Relaxed structures from a DFT study of P on As's site at the antiphase boundary on (110) in GaAs (F-43m); after sliding sideways from the ideal structure

They can include metastable forms, forms that only their symmetry keeps from distorting, and reference structures, such as a clean host or a free molecule. Many lattices were held, and may come from another functional. Learned potentials proposed many of the starting structures, and made any amorphous part.

A periodic cell with the fault and a point defect at one site (107 As, 108 Ga and 1 P atoms), relaxed in r2SCAN:
216
Lattice="0 11.3437 0 -12.0318 0 0 0 0 36.1827" pbc="T T T"
Ga -10.026 2.996 0.98
Ga -6.014 2.996 0.968
Ga -2.006 2.997 0.967
As -8.02 4.412 0.956
As -4.01 4.418 0.958
As 0 4.413 0.955
Ga -10.026 8.665 0.966
Ga -6.018 8.663 0.97
Ga -2.002 8.663 0.97
As -8.021 10.083 0.955
As -4.01 10.079 0.956
As 0.001 10.084 0.955
Ga -4.009 0.161 2.949
Ga -12.029 0.16 2.952
Ga -8.023 0.159 2.952
As -10.025 1.577 2.998
As -6.016 1.576 2.98
As -2.004 1.578 2.98
Ga -12.025 5.822 2.959
Ga -8.026 5.821 2.96
Ga -4.009 5.838 2.958
As -10.026 7.247 2.981
As -6.023 7.248 2.989
As -1.996 7.249 2.989
Ga -10.025 2.976 5.035
Ga -6.015 3.017 4.982
Ga -2.004 3.018 4.982
As -12.021 4.413 4.963
As -8.03 4.412 4.963
As -4.01 4.429 4.956
Ga -10.026 8.694 4.977
Ga -6.022 8.701 4.985
Ga -1.998 8.701 4.985
As -12.022 10.116 4.964
As -8.029 10.116 4.964
As -4.01 10.103 4.952
As -6.029 1.494 6.946
As -1.991 1.495 6.946
As -10.026 7.171 6.943
As -6.017 7.174 6.943
As -2.004 7.174 6.943
Ga -4.01 0.043 7.048
Ga -11.969 0.086 7.05
P -10.026 1.518 6.965
Ga -8.02 5.716 7.046
Ga -4.01 5.719 7.049
Ga 0 5.717 7.046
Ga -8.083 0.086 7.05
Ga -8.022 4.205 8.927
Ga -4.01 4.218 8.939
Ga 0.001 4.205 8.926
Ga -12.018 9.903 8.93
Ga -8.035 9.903 8.93
Ga -4.011 9.888 8.94
As -10.027 2.724 8.986
As -6.013 2.758 9.046
As -2.007 2.758 9.046
As -10.026 8.429 9.047
As -6.026 8.444 9.038
As -1.996 8.444 9.038
Ga -10.027 1.231 10.994
Ga -6.016 1.238 11.013
Ga -2.006 1.238 11.013
As -12.027 5.489 11.028
As -8.027 5.488 11.028
As -4.011 5.508 11.032
Ga -10.027 6.906 11.01
Ga -6.024 6.911 11.001
Ga -1.997 6.912 11.002
As -8.02 11.169 11.038
As -4.011 11.17 11.038
As -0.002 11.169 11.037
As -10.027 2.676 12.996
As -6.015 2.678 13.013
As -2.008 2.679 13.013
Ga -8.022 4.093 13.037
Ga -4.012 4.1 13.036
Ga -0.001 4.094 13.037
As -10.028 8.346 13.012
As -6.019 8.344 13.009
As -2.004 8.345 13.009
Ga -8.022 9.764 13.04
Ga -4.012 9.761 13.037
Ga -0.001 9.765 13.04
Ga -10.028 1.257 15.016
Ga -6.016 1.256 15.026
Ga -2.008 1.257 15.026
As -8.024 5.51 15.037
As -4.011 5.512 15.039
As -0.001 5.51 15.037
Ga -10.028 6.929 15.027
Ga -6.018 6.927 15.025
Ga -2.006 6.928 15.026
As -8.022 11.183 15.037
As -4.011 11.179 15.037
As -0.002 11.184 15.037
As -10.028 2.673 17.032
As -6.017 2.673 17.038
As -2.007 2.673 17.039
Ga -8.023 4.092 17.037
Ga -4.012 4.092 17.039
Ga -0.001 4.092 17.037
As -10.028 8.346 17.039
As -6.018 8.346 17.037
As -2.006 8.346 17.038
Ga -8.023 9.765 17.039
Ga -4.012 9.763 17.039
Ga -0.001 9.766 17.038
Ga -10.028 1.256 19.047
Ga -6.017 1.256 19.05
As -8.023 5.51 19.038
As -4.012 5.511 19.038
As -0.001 5.51 19.038
Ga -6.018 6.928 19.049
As -8.023 11.182 19.039
As -4.012 11.181 19.039
As -0.001 11.182 19.039
Ga -2.007 1.256 19.051
Ga -10.028 6.928 19.051
Ga -2.006 6.928 19.05
Ga -8.023 4.092 21.038
Ga -4.012 4.093 21.038
Ga -0.002 4.092 21.038
Ga -8.023 9.765 21.038
Ga -4.012 9.764 21.038
Ga -0.002 9.764 21.038
As -10.028 2.674 21.063
As -6.017 2.674 21.065
As -2.007 2.675 21.065
As -10.028 8.346 21.066
As -6.018 8.346 21.065
As -2.007 8.346 21.065
As -8.023 5.494 23.042
As -4.012 5.495 23.042
As -0.001 5.495 23.042
As -8.023 11.167 23.042
As -4.012 11.166 23.042
As -0.002 11.167 23.042
Ga -10.028 1.235 23.066
Ga -6.017 1.234 23.066
Ga -2.007 1.235 23.067
Ga -10.028 6.906 23.067
Ga -6.018 6.906 23.066
Ga -2.007 6.907 23.067
As -10.027 2.755 25.036
As -6.017 2.755 25.035
As -2.007 2.755 25.036
As -10.027 8.427 25.036
As -6.017 8.427 25.035
As -2.007 8.427 25.036
Ga -8.022 4.212 25.142
Ga -4.012 4.212 25.142
Ga -0.001 4.211 25.141
Ga -8.022 9.884 25.142
Ga -4.012 9.883 25.142
Ga -0.001 9.883 25.141
Ga -8.022 0.04 27.035
Ga -4.012 0.04 27.035
Ga -0.001 0.04 27.034
Ga -8.022 5.712 27.035
Ga -4.012 5.712 27.035
Ga -0.001 5.712 27.034
As -10.027 1.496 27.141
As -6.017 1.496 27.14
As -2.007 1.497 27.14
As -10.027 7.168 27.14
As -6.017 7.168 27.14
As -2.006 7.168 27.14
Ga -10.027 3.016 29.111
Ga -6.016 3.016 29.11
Ga -2.006 3.017 29.11
As -8.022 4.428 29.134
As -4.011 4.428 29.134
As -0.001 4.428 29.133
Ga -10.027 8.689 29.109
Ga -6.017 8.688 29.11
Ga -2.006 8.689 29.11
As -8.022 10.1 29.134
As -4.012 10.099 29.134
As 0 10.1 29.133
Ga -8.022 0.158 31.138
Ga -4.011 0.158 31.138
Ga 0 0.159 31.137
As -10.027 1.577 31.114
As -6.016 1.576 31.111
As -2.006 1.576 31.11
Ga -8.022 5.829 31.138
Ga -4.011 5.83 31.138
Ga 0 5.83 31.138
As -10.027 7.248 31.11
As -6.017 7.248 31.111
As -2.005 7.248 31.111
Ga -10.027 2.994 33.131
Ga -6.015 2.993 33.127
Ga -2.006 2.995 33.125
As -8.021 4.411 33.138
As -4.011 4.412 33.137
As 0 4.412 33.137
Ga -10.027 8.668 33.124
Ga -6.016 8.666 33.127
Ga -2.005 8.667 33.126
As -8.021 10.085 33.137
As -4.011 10.083 33.137
As 0 10.086 33.137
Ga -8.021 0.159 35.139
Ga -4.01 0.155 35.139
Ga 0 0.16 35.138
As -10.026 1.578 35.147
As -6.014 1.576 35.139
As -2.006 1.578 35.139
Ga -8.022 5.829 35.137
Ga -4.01 5.83 35.138
Ga 0.001 5.831 35.137
As -10.026 7.249 35.136
As -6.016 7.248 35.139
As -2.004 7.249 35.138

A periodic cell with the fault and a point defect at one site (107 As, 108 Ga and 1 P atoms), relaxed in r2SCAN:
216
Lattice="0 11.3437 0 -12.0318 0 0 0 0 36.1827" pbc="T T T"
Ga -10.029 2.996 0.966
Ga -6.017 2.997 0.965
Ga -2.004 2.996 0.966
As -8.023 4.413 0.954
As -4.011 4.413 0.954
As -0.001 4.414 0.971
Ga -10.033 8.66 0.973
Ga -6.017 8.674 0.97
Ga -2.001 8.66 0.973
As -8.029 10.085 0.962
As -4.005 10.085 0.962
As -0.001 10.085 0.955
Ga -8.028 0.169 2.958
Ga -4.005 0.168 2.958
Ga -0.001 0.162 2.952
As -10.036 1.59 2.987
As -6.017 1.578 2.978
As -1.998 1.59 2.987
Ga -8.022 5.832 2.953
Ga -4.011 5.832 2.953
Ga -0.001 5.796 3.002
As -10.036 7.236 2.988
As -6.017 7.25 2.979
As -1.997 7.236 2.988
P -0.001 4.428 4.949
Ga -6.016 3.017 4.978
Ga -10.075 3.057 4.975
Ga -1.957 3.057 4.975
As -8.032 4.427 4.952
As -4.001 4.427 4.952
Ga -10.027 8.69 4.977
Ga -6.016 8.693 4.977
Ga -2.005 8.689 4.977
As -8.023 10.102 4.953
As -4.009 10.102 4.953
As 0 10.102 4.953
As -10.036 1.515 6.934
As -6.016 1.498 6.945
As -1.996 1.515 6.934
As -10.032 7.158 6.932
As -6.016 7.171 6.942
As -2 7.157 6.932
Ga 0 0.047 7.049
Ga -8.031 0.053 7.044
Ga -4.001 0.053 7.044
Ga -8.021 5.715 7.047
Ga -4.012 5.715 7.047
Ga 0 5.675 6.993
Ga -8.022 4.215 8.939
Ga -4.01 4.215 8.939
Ga 0 4.212 8.921
Ga -8.031 9.887 8.932
Ga -4.001 9.887 8.932
Ga 0 9.884 8.935
As -10.027 2.758 9.046
As -6.016 2.759 9.047
As -2.005 2.758 9.047
As -10.032 8.42 9.036
As -6.016 8.439 9.039
As -2 8.42 9.036
Ga -10.027 1.235 11.012
Ga -6.016 1.233 11.01
Ga -2.005 1.235 11.012
As -8.02 5.5 11.036
As -4.012 5.5 11.037
As 0 5.497 11.023
Ga -10.027 6.908 11.01
Ga -6.016 6.915 11.009
Ga -2.004 6.908 11.01
As -8.023 11.166 11.035
As -4.009 11.166 11.035
As 0 11.166 11.035
As -10.026 2.677 13.011
As -6.016 2.674 13.012
As -2.006 2.677 13.012
Ga -8.02 4.095 13.038
Ga -4.012 4.095 13.039
Ga -0.001 4.095 13.03
As -10.027 8.347 13.012
As -6.016 8.348 13.014
As -2.005 8.347 13.012
Ga -8.022 9.765 13.04
Ga -4.01 9.765 13.04
Ga 0 9.766 13.04
Ga -10.027 1.259 15.027
Ga -6.016 1.257 15.027
Ga -2.005 1.259 15.027
As -8.021 5.511 15.039
As -4.011 5.511 15.039
As 0 5.511 15.034
Ga -10.027 6.929 15.026
Ga -6.016 6.928 15.028
Ga -2.005 6.929 15.026
As -8.022 11.184 15.039
As -4.01 11.183 15.039
As 0 11.184 15.039
As -10.027 2.675 17.04
As -6.016 2.675 17.039
As -2.005 2.675 17.04
Ga -8.022 4.093 17.04
Ga -4.01 4.093 17.04
Ga 0 4.094 17.036
As -10.027 8.346 17.039
As -6.016 8.347 17.039
As -2.005 8.346 17.039
Ga -8.022 9.765 17.039
Ga -4.01 9.765 17.039
Ga 0 9.766 17.039
As -8.021 5.512 19.04
As -4.011 5.512 19.04
As 0 5.511 19.038
As -8.022 11.183 19.04
As -4.011 11.183 19.04
As 0 11.183 19.04
Ga -10.027 1.257 19.052
Ga -6.016 1.257 19.051
Ga -2.005 1.257 19.053
Ga -10.027 6.929 19.052
Ga -6.016 6.93 19.051
Ga -2.005 6.929 19.052
Ga -8.021 4.094 21.04
Ga -4.011 4.094 21.04
Ga 0 4.094 21.039
Ga -8.021 9.766 21.04
Ga -4.011 9.766 21.04
Ga 0 9.766 21.04
As -10.027 2.676 21.066
As -6.016 2.675 21.066
As -2.006 2.676 21.066
As -10.027 8.348 21.067
As -6.016 8.348 21.067
As -2.005 8.348 21.067
As -8.022 5.496 23.044
As -4.011 5.496 23.044
As 0 5.496 23.044
As -8.022 11.168 23.044
As -4.011 11.168 23.044
As 0 11.168 23.044
Ga -10.027 1.236 23.068
Ga -6.016 1.235 23.068
Ga -2.006 1.236 23.068
Ga -10.027 6.908 23.068
Ga -6.016 6.907 23.068
Ga -2.006 6.908 23.068
As -10.027 2.756 25.037
As -6.016 2.755 25.037
As -2.006 2.756 25.037
As -10.027 8.428 25.037
As -6.016 8.428 25.037
As -2.006 8.428 25.037
Ga -8.021 4.212 25.143
Ga -4.011 4.213 25.143
Ga 0 4.212 25.143
Ga -8.021 9.884 25.143
Ga -4.011 9.884 25.143
Ga 0 9.884 25.142
Ga -8.022 0.04 27.036
Ga -4.011 0.04 27.036
Ga -0.001 0.04 27.035
Ga -8.022 5.712 27.036
Ga -4.011 5.712 27.036
Ga -0.001 5.712 27.037
As -10.027 1.497 27.142
As -6.016 1.496 27.142
As -2.006 1.497 27.142
As -10.027 7.168 27.142
As -6.016 7.169 27.142
As -2.006 7.168 27.142
Ga -10.027 3.017 29.111
Ga -6.017 3.016 29.111
Ga -2.006 3.017 29.111
As -8.022 4.428 29.135
As -4.012 4.428 29.135
As -0.001 4.428 29.137
Ga -10.027 8.688 29.111
Ga -6.017 8.689 29.111
Ga -2.006 8.688 29.111
As -8.022 10.1 29.135
As -4.011 10.1 29.135
As -0.001 10.1 29.134
Ga -8.023 0.159 31.139
Ga -4.011 0.159 31.139
Ga -0.001 0.159 31.137
As -10.028 1.577 31.112
As -6.017 1.576 31.112
As -2.006 1.577 31.112
Ga -8.022 5.83 31.139
Ga -4.012 5.83 31.139
Ga -0.001 5.829 31.143
As -10.028 7.247 31.113
As -6.017 7.248 31.112
As -2.006 7.247 31.113
Ga -10.028 2.996 33.127
Ga -6.017 2.992 33.128
Ga -2.007 2.996 33.127
As -8.021 4.413 33.139
As -4.013 4.412 33.139
As -0.002 4.414 33.147
Ga -10.028 8.667 33.126
Ga -6.017 8.666 33.126
Ga -2.006 8.667 33.126
As -8.023 10.084 33.139
As -4.012 10.084 33.139
As -0.001 10.085 33.137
Ga -8.025 0.156 35.141
Ga -4.009 0.156 35.141
Ga -0.001 0.159 35.137
As -10.028 1.577 35.138
As -6.017 1.573 35.14
As -2.006 1.577 35.138
Ga -8.022 5.832 35.139
Ga -4.013 5.832 35.139
Ga -0.001 5.832 35.15
As -10.028 7.25 35.14
As -2.007 7.25 35.14
As -6.017 7.253 35.141

A periodic cell with the fault and a point defect at one site (107 As, 108 Ga and 1 P atoms), relaxed in r2SCAN:
216
Lattice="0 11.3437 0 -12.0318 0 0 0 0 36.1827" pbc="T T T"
Ga -10.03 2.961 1.013
Ga -6.019 2.998 0.967
Ga -2.009 2.998 0.966
As -12.026 4.401 0.961
As -8.034 4.4 0.961
As -4.014 4.416 0.953
Ga -10.03 8.672 0.965
Ga -6.026 8.678 0.971
Ga -2.002 8.678 0.971
As -12.027 10.101 0.962
As -8.033 10.1 0.962
As -4.014 10.087 0.952
Ga -11.985 0.201 2.949
Ga -8.072 0.2 2.95
Ga -4.012 0.161 2.948
Ga -8.025 5.83 2.95
Ga -4.013 5.836 2.949
Ga -0.001 5.831 2.95
P -10.029 1.58 2.974
As -6.028 1.577 2.976
As -1.997 1.578 2.976
As -10.029 7.251 2.977
As -6.021 7.251 2.977
As -2.005 7.252 2.977
Ga -10.027 2.981 4.923
As -12.023 4.415 4.942
As -8.032 4.416 4.942
As -12.024 10.117 4.941
As -8.032 10.117 4.942
Ga -6.017 3.02 4.973
Ga -2.007 3.021 4.973
As -4.012 4.432 4.95
Ga -10.028 8.695 4.975
Ga -6.023 8.702 4.968
Ga -2 8.703 4.969
As -4.012 10.105 4.951
As -10.027 1.494 6.927
As -6.017 1.5 6.942
As -2.004 1.5 6.942
As -10.027 7.171 6.939
As -6.022 7.173 6.932
As -1.998 7.173 6.932
Ga -8.022 0.042 7.048
Ga -4.01 0.046 7.049
Ga 0.001 0.041 7.048
Ga -12.026 5.708 7.04
Ga -8.026 5.708 7.04
Ga -4.01 5.724 7.043
Ga -8.019 4.215 8.936
Ga -4.009 4.221 8.936
Ga 0 4.215 8.936
Ga -8.019 9.885 8.938
Ga -4.01 9.883 8.936
Ga 0 9.884 8.939
As -10.025 2.758 9.031
As -6.013 2.761 9.044
As -2.006 2.76 9.044
As -10.025 8.429 9.044
As -6.017 8.426 9.041
As -2.003 8.426 9.041
Ga -10.024 1.239 11.004
Ga -6.013 1.238 11.011
Ga -2.005 1.238 11.012
As -12.029 5.497 11.036
As -8.02 5.497 11.036
As -4.008 5.498 11.038
Ga -10.025 6.909 11.012
Ga -6.015 6.908 11.011
Ga -2.003 6.908 11.012
As -12.03 11.171 11.035
As -8.019 11.171 11.035
As -4.009 11.168 11.036
As -10.024 2.676 13.009
As -6.013 2.676 13.014
As -2.003 2.676 13.014
Ga -12.029 4.094 13.039
Ga -8.019 4.094 13.039
Ga -4.008 4.094 13.041
As -10.024 8.349 13.014
As -6.014 8.349 13.013
As -2.002 8.349 13.013
Ga -12.029 9.768 13.039
Ga -8.019 9.767 13.039
Ga -4.008 9.766 13.04
Ga -10.024 1.258 15.026
Ga -6.014 1.257 15.028
Ga -2.003 1.258 15.029
As -12.029 5.512 15.039
As -8.019 5.511 15.039
As -4.008 5.512 15.04
Ga -10.024 6.93 15.028
Ga -6.014 6.929 15.027
Ga -2.003 6.93 15.028
As -12.029 11.184 15.04
As -8.019 11.183 15.04
As -4.008 11.183 15.04
As -10.025 2.674 17.039
As -6.014 2.675 17.04
As -2.003 2.675 17.041
Ga -12.029 4.093 17.04
Ga -8.02 4.093 17.04
Ga -4.008 4.094 17.04
As -10.025 8.346 17.041
As -6.014 8.347 17.04
As -2.003 8.346 17.041
Ga -12.029 9.765 17.04
Ga -8.02 9.765 17.04
Ga -4.008 9.765 17.04
As -12.03 5.51 19.041
As -8.02 5.511 19.041
As -4.009 5.511 19.041
As -12.03 11.182 19.041
As -8.02 11.183 19.041
As -4.009 11.182 19.041
Ga -10.025 1.256 19.052
Ga -6.014 1.257 19.052
Ga -2.004 1.256 19.053
Ga -10.025 6.928 19.053
Ga -6.014 6.928 19.051
Ga -2.003 6.928 19.053
Ga -8.02 4.092 21.04
Ga -4.01 4.093 21.04
Ga 0.001 4.092 21.04
Ga -8.02 9.765 21.04
Ga -4.01 9.764 21.04
Ga 0.001 9.765 21.04
As -10.025 2.674 21.067
As -6.015 2.674 21.067
As -2.004 2.675 21.068
As -10.025 8.347 21.068
As -6.015 8.346 21.067
As -2.004 8.347 21.067
As -8.021 5.494 23.045
As -4.01 5.494 23.044
As 0.001 5.494 23.044
As -8.021 11.166 23.045
As -4.01 11.166 23.045
As 0 11.167 23.045
Ga -10.026 1.234 23.069
Ga -6.015 1.234 23.069
Ga -2.005 1.234 23.069
Ga -10.026 6.906 23.069
Ga -6.016 6.905 23.069
Ga -2.005 6.906 23.069
As -10.027 2.754 25.039
As -6.016 2.754 25.038
As -2.006 2.754 25.038
As -10.026 8.426 25.038
As -6.017 8.425 25.038
As -2.006 8.425 25.038
Ga -8.021 4.21 25.144
Ga -4.011 4.211 25.144
Ga 0 4.21 25.143
Ga -8.021 9.882 25.144
Ga -4.011 9.882 25.144
Ga 0 9.882 25.143
Ga -8.023 0.039 27.037
Ga -4.012 0.038 27.036
Ga -0.001 0.038 27.036
Ga -8.022 5.71 27.037
Ga -4.012 5.711 27.037
Ga -0.001 5.71 27.036
As -10.028 1.495 27.144
As -6.017 1.495 27.142
As -2.007 1.494 27.142
As -10.028 7.166 27.142
As -6.017 7.167 27.143
As -2.006 7.166 27.143
Ga -10.028 3.014 29.115
Ga -6.017 3.014 29.112
Ga -2.008 3.014 29.111
As -8.023 4.425 29.136
As -4.013 4.426 29.135
As -0.002 4.425 29.135
Ga -10.028 8.687 29.111
Ga -6.018 8.687 29.112
Ga -2.007 8.687 29.112
As -8.023 10.099 29.136
As -4.013 10.098 29.136
As -0.002 10.099 29.135
Ga -8.024 0.158 31.14
Ga -4.013 0.155 31.14
Ga -0.003 0.158 31.139
As -10.029 1.576 31.12
As -6.018 1.575 31.114
As -2.009 1.575 31.113
Ga -8.024 5.829 31.139
Ga -4.013 5.829 31.139
Ga -0.002 5.828 31.138
As -10.029 7.246 31.111
As -6.019 7.246 31.113
As -2.007 7.246 31.113
Ga -10.03 2.996 33.137
Ga -6.018 2.995 33.127
Ga -2.01 2.996 33.126
As -8.024 4.412 33.139
As -4.014 4.417 33.141
As -0.003 4.412 33.139
Ga -10.03 8.665 33.125
Ga -6.021 8.663 33.129
Ga -2.006 8.663 33.129
As -8.025 10.083 33.138
As -4.014 10.079 33.14
As -0.003 10.083 33.138
Ga -8.027 0.159 35.137
Ga -4.014 0.16 35.135
Ga -0.002 0.16 35.136
As -6.02 1.578 35.138
As -2.008 1.578 35.137
Ga -12.029 5.824 35.143
Ga -8.031 5.823 35.143
Ga -4.014 5.838 35.141
As -10.03 7.25 35.139
As -6.027 7.25 35.146
As -2.001 7.251 35.146
As -10.03 1.579 35.153

A periodic cell with the fault and a point defect at one site (107 As, 108 Ga and 1 P atoms), relaxed in r2SCAN:
216
Lattice="0 11.3437 0 -12.0318 0 0 0 0 36.1827" pbc="T T T"
Ga -10.074 3.033 0.962
Ga -6.016 2.995 0.963
Ga -1.957 3.033 0.962
As -8.031 4.411 0.95
As -4 4.411 0.95
P 0 4.412 0.951
Ga -10.027 8.666 0.962
Ga -6.016 8.67 0.963
Ga -2.004 8.666 0.962
As -8.023 10.086 0.95
As -4.008 10.086 0.95
As 0 10.085 0.95
Ga -8.028 0.169 2.941
Ga -4.004 0.169 2.94
Ga 0 0.162 2.947
Ga -8.021 5.832 2.945
Ga -4.01 5.832 2.945
Ga 0 5.794 2.897
As -10.035 1.59 2.965
As -6.015 1.577 2.975
As -1.996 1.591 2.965
As -10.036 7.235 2.965
As -6.016 7.249 2.974
As -1.996 7.235 2.965
As -8.021 4.429 4.949
As -4.01 4.428 4.949
As 0 4.428 4.932
As -8.029 10.101 4.94
As -4.002 10.101 4.94
As 0 10.099 4.947
Ga -10.027 3.017 4.974
Ga -6.016 3.018 4.975
Ga -2.004 3.017 4.974
Ga -10.032 8.681 4.966
Ga -6.016 8.697 4.968
Ga -1.999 8.681 4.966
As -10.026 1.496 6.94
As -6.015 1.493 6.938
As -2.005 1.496 6.94
As -10.026 7.168 6.939
As -6.015 7.174 6.938
As -2.005 7.168 6.939
Ga -8.023 0.037 7.042
Ga -4.008 0.037 7.042
Ga 0 0.039 7.047
Ga -8.019 5.714 7.046
Ga -4.012 5.714 7.046
Ga 0 5.712 7.033
Ga -8.019 4.213 8.938
Ga -4.012 4.212 8.938
Ga 0 4.212 8.929
Ga -8.021 9.884 8.938
Ga -4.01 9.884 8.938
Ga 0 9.884 8.939
As -10.026 2.757 9.043
As -6.016 2.753 9.043
As -2.006 2.756 9.043
As -10.027 8.427 9.044
As -6.016 8.428 9.045
As -2.005 8.427 9.044
Ga -10.026 1.237 11.013
Ga -6.016 1.235 11.013
Ga -2.005 1.237 11.013
As -8.021 5.496 11.037
As -4.01 5.495 11.037
As 0 5.495 11.031
Ga -10.027 6.907 11.012
Ga -6.016 6.907 11.013
Ga -2.005 6.907 11.012
As -8.022 11.168 11.037
As -4.01 11.168 11.037
As 0 11.169 11.037
As -10.027 2.676 13.015
As -6.016 2.675 13.014
As -2.005 2.676 13.015
Ga -8.021 4.094 13.042
Ga -4.011 4.094 13.042
Ga 0 4.095 13.038
As -10.027 8.347 13.014
As -6.016 8.348 13.014
As -2.005 8.347 13.014
Ga -8.021 9.765 13.041
Ga -4.01 9.765 13.041
Ga 0 9.767 13.041
Ga -10.027 1.258 15.03
Ga -6.016 1.257 15.029
Ga -2.005 1.258 15.03
As -8.021 5.512 15.041
As -4.01 5.512 15.041
As 0 5.512 15.039
Ga -10.027 6.93 15.03
Ga -6.016 6.929 15.029
Ga -2.005 6.93 15.03
As -8.022 11.183 15.04
As -4.01 11.183 15.04
As 0 11.184 15.041
As -10.027 2.676 17.042
As -6.016 2.676 17.041
As -2.005 2.676 17.042
Ga -8.022 4.094 17.042
Ga -4.01 4.094 17.042
Ga 0 4.095 17.041
As -10.027 8.347 17.042
As -6.016 8.348 17.041
As -2.005 8.347 17.042
Ga -8.022 9.766 17.042
Ga -4.01 9.766 17.042
Ga 0 9.767 17.042
As -8.021 5.513 19.042
As -4.011 5.513 19.042
As 0 5.512 19.043
As -8.021 11.185 19.042
As -4.011 11.185 19.042
As 0 11.184 19.043
Ga -10.027 1.258 19.055
Ga -6.016 1.259 19.053
Ga -2.005 1.258 19.055
Ga -10.027 6.93 19.055
Ga -6.016 6.931 19.053
Ga -2.005 6.93 19.055
Ga -8.021 4.095 21.041
Ga -4.011 4.095 21.041
Ga 0 4.095 21.043
Ga -8.021 9.767 21.041
Ga -4.011 9.767 21.041
Ga 0 9.766 21.042
As -10.026 2.677 21.069
As -6.016 2.677 21.068
As -2.006 2.677 21.069
As -10.027 8.349 21.069
As -6.016 8.349 21.068
As -2.006 8.349 21.069
As -8.021 5.497 23.046
As -4.011 5.497 23.046
As 0 5.497 23.048
As -8.022 11.168 23.046
As -4.011 11.169 23.046
As 0 11.169 23.046
Ga -10.027 1.237 23.07
Ga -6.016 1.236 23.07
Ga -2.006 1.237 23.07
Ga -10.027 6.909 23.071
Ga -6.016 6.908 23.07
Ga -2.006 6.908 23.071
As -10.026 2.757 25.039
As -6.016 2.756 25.039
As -2.006 2.757 25.039
As -10.027 8.428 25.04
As -6.016 8.428 25.039
As -2.006 8.428 25.04
Ga -8.021 4.213 25.144
Ga -4.011 4.213 25.144
Ga 0 4.212 25.147
Ga -8.021 9.885 25.145
Ga -4.011 9.885 25.145
Ga 0 9.885 25.144
Ga -8.022 0.041 27.038
Ga -4.01 0.041 27.038
Ga 0 0.041 27.037
Ga -8.021 5.712 27.038
Ga -4.011 5.712 27.038
Ga 0 5.711 27.042
As -10.027 1.498 27.144
As -6.016 1.497 27.143
As -2.005 1.498 27.144
As -10.027 7.168 27.144
As -6.016 7.169 27.143
As -2.006 7.168 27.144
Ga -10.026 3.018 29.113
Ga -6.016 3.014 29.113
Ga -2.005 3.018 29.113
As -8.02 4.428 29.137
As -4.012 4.428 29.137
As 0 4.429 29.144
Ga -10.027 8.688 29.112
Ga -6.016 8.689 29.112
Ga -2.005 8.688 29.112
As -8.022 10.099 29.136
As -4.01 10.099 29.136
As 0 10.099 29.135
Ga -8.024 0.155 31.142
Ga -4.008 0.155 31.142
Ga 0 0.157 31.138
As -10.027 1.576 31.112
As -6.016 1.571 31.114
As -2.005 1.575 31.112
Ga -8.02 5.832 31.14
Ga -4.012 5.832 31.14
As -10.027 7.248 31.114
As -2.005 7.248 31.114
As -6.016 7.252 31.115
Ga 0 5.831 31.151
Ga -10.028 2.996 33.124
Ga -6.016 2.996 33.123
Ga -2.004 2.996 33.125
As -8.021 4.413 33.137
As -4.01 4.413 33.137
Ga -10.033 8.659 33.132
Ga -6.016 8.674 33.13
Ga -1.999 8.659 33.132
As -8.029 10.084 33.145
As -4.003 10.084 33.145
As 0 10.084 33.138
As 0 4.413 33.154
Ga -8.028 0.168 35.141
Ga -4.004 0.168 35.141
Ga 0 0.163 35.135
As -10.035 1.591 35.144
As -6.016 1.578 35.135
As -1.997 1.591 35.144
Ga -8.021 5.832 35.137
Ga -4.011 5.832 35.137
As -10.036 7.236 35.144
As -1.996 7.235 35.144
As -6.016 7.25 35.136
Ga 0 5.794 35.186
